Relaxed structures from a DFT study of Cr on Rh's site at the coherent twin boundary on (111) in Rh (Fm-3m)

They can include metastable forms and reference structures, such as a clean host or a free molecule. Learned potentials proposed many of the starting structures, and made any amorphous part.

A guest at one site (CrRh191, net moment 0.7 μB), relaxed in r2SCAN:
192
Lattice="8.0634 -4.6554 0 0 9.3109 0 0 0 35.1183" pbc="T T T"
Rh 4.032 -2.328 -0.002
Rh 6.73 -2.347 -0.002
Cr 0 0 -0.002
Rh 2.666 0 -0.002
Rh 5.376 0 -0.002
Rh 1.333 2.309 -0.002
Rh 4.032 2.328 -0.002
Rh 6.73 2.347 -0.002
Rh 0 4.655 -0.002
Rh 2.688 4.655 -0.002
Rh 5.398 4.655 -0.002
Rh 1.333 7.002 -0.002
Rh 5.377 -3.105 2.189
Rh 1.334 -0.77 2.178
Rh 4.03 -0.777 2.19
Rh 6.721 -0.777 2.19
Rh 0 1.541 2.178
Rh 2.686 1.551 2.189
Rh 5.376 1.554 2.19
Rh 1.342 3.879 2.19
Rh 4.033 3.879 2.19
Rh 6.729 3.885 2.178
Rh 0 6.209 2.189
Rh 2.688 6.209 2.19
Rh 6.721 -3.88 4.385
Rh 2.693 -1.555 4.398
Rh 5.379 -1.553 4.387
Rh 1.342 0.775 4.385
Rh 4.029 0.774 4.387
Rh 6.719 0.779 4.387
Rh 0 3.11 4.398
Rh 2.685 3.103 4.387
Rh 5.37 3.1 4.398
Rh 1.344 5.434 4.387
Rh 4.034 5.429 4.387
Rh 0 7.761 4.385
Rh 4.032 -2.328 6.575
Rh 6.72 -2.328 6.577
Rh 0 0 6.572
Rh 2.687 0 6.577
Rh 5.376 0 6.576
Rh 1.344 2.327 6.577
Rh 4.031 2.327 6.575
Rh 6.72 2.328 6.577
Rh 0 4.656 6.575
Rh 2.688 4.655 6.576
Rh 5.376 4.656 6.577
Rh 1.343 6.984 6.577
Rh 5.375 -3.103 8.774
Rh 1.343 -0.776 8.776
Rh 4.031 -0.776 8.777
Rh 6.72 -0.776 8.777
Rh 0 1.551 8.776
Rh 2.688 1.552 8.774
Rh 5.376 1.552 8.777
Rh 1.344 3.879 8.777
Rh 4.032 3.88 8.777
Rh 6.72 3.88 8.776
Rh 0 6.207 8.774
Rh 2.687 6.207 8.777
Rh 4.031 -2.328 10.977
Rh 6.72 -2.328 10.977
Rh 0 0 10.976
Rh 2.688 0 10.977
Rh 5.376 0 10.976
Rh 1.344 2.328 10.977
Rh 4.032 2.328 10.977
Rh 6.719 2.328 10.977
Rh 0 4.655 10.977
Rh 2.688 4.655 10.976
Rh 5.376 4.655 10.977
Rh 1.344 6.983 10.977
Rh 6.72 -3.88 13.164
Rh 2.688 -1.552 13.165
Rh 5.376 -1.552 13.164
Rh 1.344 0.776 13.164
Rh 4.032 0.776 13.164
Rh 6.72 0.776 13.164
Rh 0 3.104 13.165
Rh 2.688 3.104 13.164
Rh 5.376 3.104 13.165
Rh 1.344 5.431 13.164
Rh 4.032 5.431 13.164
Rh 0 7.759 13.164
Rh 5.376 -3.104 15.361
Rh 1.344 -0.776 15.361
Rh 4.032 -0.776 15.361
Rh 6.72 -0.776 15.361
Rh 0 1.552 15.361
Rh 2.688 1.552 15.361
Rh 5.376 1.552 15.361
Rh 1.344 3.88 15.361
Rh 4.032 3.879 15.361
Rh 6.72 3.88 15.361
Rh 0 6.207 15.361
Rh 2.688 6.207 15.361
Rh 4.032 -2.328 17.557
Rh 6.72 -2.328 17.557
Rh 0 0 17.557
Rh 2.688 0 17.557
Rh 5.376 0 17.557
Rh 1.344 2.328 17.557
Rh 4.032 2.328 17.557
Rh 6.72 2.328 17.557
Rh 0 4.655 17.557
Rh 2.688 4.655 17.557
Rh 5.376 4.655 17.557
Rh 1.344 6.983 17.557
Rh 6.72 -3.88 19.753
Rh 2.688 -1.552 19.753
Rh 5.376 -1.552 19.753
Rh 1.344 0.776 19.753
Rh 4.032 0.776 19.753
Rh 6.72 0.776 19.753
Rh 0 3.103 19.753
Rh 2.688 3.104 19.753
Rh 5.376 3.104 19.753
Rh 1.344 5.431 19.753
Rh 4.032 5.431 19.753
Rh 0 7.759 19.753
Rh 5.376 -3.104 21.949
Rh 1.344 -0.776 21.95
Rh 4.032 -0.776 21.95
Rh 6.72 -0.776 21.95
Rh 0 1.552 21.95
Rh 2.688 1.552 21.949
Rh 5.376 1.552 21.95
Rh 1.344 3.88 21.95
Rh 4.032 3.879 21.95
Rh 6.72 3.88 21.95
Rh 0 6.207 21.949
Rh 2.688 6.207 21.95
Rh 4.032 -2.328 24.137
Rh 6.719 -2.328 24.137
Rh 0 0 24.138
Rh 2.688 0 24.137
Rh 5.376 0 24.138
Rh 1.344 2.328 24.137
Rh 4.031 2.328 24.137
Rh 6.72 2.328 24.137
Rh 0 4.656 24.137
Rh 2.688 4.655 24.138
Rh 5.376 4.655 24.137
Rh 1.344 6.983 24.137
Rh 6.72 -3.88 26.338
Rh 2.688 -1.552 26.339
Rh 5.376 -1.552 26.337
Rh 1.343 0.776 26.338
Rh 4.031 0.776 26.337
Rh 6.72 0.776 26.337
Rh 0 3.104 26.339
Rh 2.687 3.103 26.337
Rh 5.375 3.103 26.339
Rh 1.344 5.432 26.337
Rh 4.032 5.431 26.337
Rh 0 7.76 26.338
Rh 4.031 -2.327 28.538
Rh 6.72 -2.328 28.537
Rh 0 0 28.542
Rh 2.687 0 28.537
Rh 5.376 0 28.538
Rh 1.343 2.327 28.537
Rh 4.032 2.328 28.538
Rh 6.72 2.328 28.537
Rh 0 4.655 28.538
Rh 2.688 4.655 28.538
Rh 5.376 4.655 28.537
Rh 1.344 6.984 28.537
Rh 5.37 -3.1 30.716
Rh 1.342 -0.775 30.729
Rh 4.029 -0.774 30.727
Rh 6.719 -0.779 30.727
Rh 0 1.55 30.729
Rh 2.693 1.555 30.716
Rh 5.379 1.553 30.727
Rh 1.344 3.876 30.727
Rh 4.034 3.882 30.727
Rh 6.721 3.88 30.729
Rh 0 6.201 30.716
Rh 2.685 6.208 30.727
Rh 6.729 -3.885 32.936
Rh 2.686 -1.551 32.925
Rh 5.376 -1.554 32.924
Rh 1.334 0.77 32.936
Rh 4.03 0.777 32.924
Rh 6.721 0.777 32.924
Rh 0 3.102 32.925
Rh 2.688 3.102 32.924
Rh 5.377 3.105 32.925
Rh 1.342 5.432 32.924
Rh 4.033 5.432 32.924
Rh 0 7.77 32.936
